Relaxed crystal structures

SrPdP (P63/mmc), relaxed in r2SCAN:
{"group": "P6_3/mmc", "cell": {"a": 4.138, "c": 17.833}, "sites": [["Sr", "2a", 0, 0, 0], ["Sr", "2b", 0, 0, 0.25], ["Pd", "4f", "1/3", "2/3", 0.1252], ["P", "4f", "1/3", "2/3", 0.6246]]}

Sr6Pd3P5 (Cm), relaxed in r2SCAN:
{"group": "Cm", "cell": {"a": 7.203, "b": 12.663, "c": 8.582, "beta": 106.41}, "sites": [["Sr", "2a", 0.077, 0, 0.281], ["Sr", "4b", 0.1175, 0.319, 0.2868], ["Sr", "2a", 0.9609, 0, 0.7514], ["Sr", "4b", 0.9159, 0.3189, 0.7484], ["Pd", "2a", 0.3669, 0, 0.0298], ["Pd", "4b", 0.3455, 0.3344, 0.0097], ["P", "2a", 0.6759, 0, -0.0165], ["P", "4b", 0.6927, 0.3365, 0.0307], ["P", "4b", 0.5162, 0.3355, 0.5154]]}

SrRh2P2 (I4/mmm), no spin, relaxed in r2SCAN:
{"group": "I4/mmm", "cell": {"a": 3.933, "c": 11.933}, "sites": [["Sr", "2a", 0, 0, 0], ["Rh", "4d", 0, 0.5, 0.25], ["P", "4e", 0, 0, 0.3572]]}

SrPdP (P-6m2), relaxed in r2SCAN:
{"group": "P-6m2", "cell": {"a": 4.138, "c": 13.376}, "sites": [["Sr", "1b", 0, 0, 0.5], ["Sr", "2g", 0, 0, 0.1663], ["Pd", "1c", "1/3", "2/3", 0], ["P", "1e", "2/3", "1/3", 0], ["Pd", "2i", "2/3", "1/3", 0.3336], ["P", "2h", "1/3", "2/3", 0.333]]}

SrPdP (P-6m2), relaxed in PBEsol:
{"group": "P-6m2", "cell": {"a": 4.1, "c": 13.239}, "sites": [["Sr", "1b", 0, 0, 0.5], ["Sr", "2g", 0, 0, 0.1664], ["Pd", "1c", "1/3", "2/3", 0], ["P", "1e", "2/3", "1/3", 0], ["Pd", "2i", "2/3", "1/3", 0.3331], ["P", "2h", "1/3", "2/3", 0.3336]]}

SrPdP (P-6m2), relaxed in r2SCAN:
{"group": "P-6m2", "cell": {"a": 4.137, "c": 22.307}, "sites": [["Sr", "1b", 0, 0, 0.5], ["Sr", "2g", 0, 0, 0.1], ["Sr", "2g", 0, 0, 0.2999], ["Pd", "1c", "1/3", "2/3", 0], ["P", "1e", "2/3", "1/3", 0], ["Pd", "2i", "2/3", "1/3", 0.2], ["P", "2h", "1/3", "2/3", 0.2001], ["Pd", "2h", "1/3", "2/3", 0.4002], ["P", "2i", "2/3", "1/3", 0.3998]]}
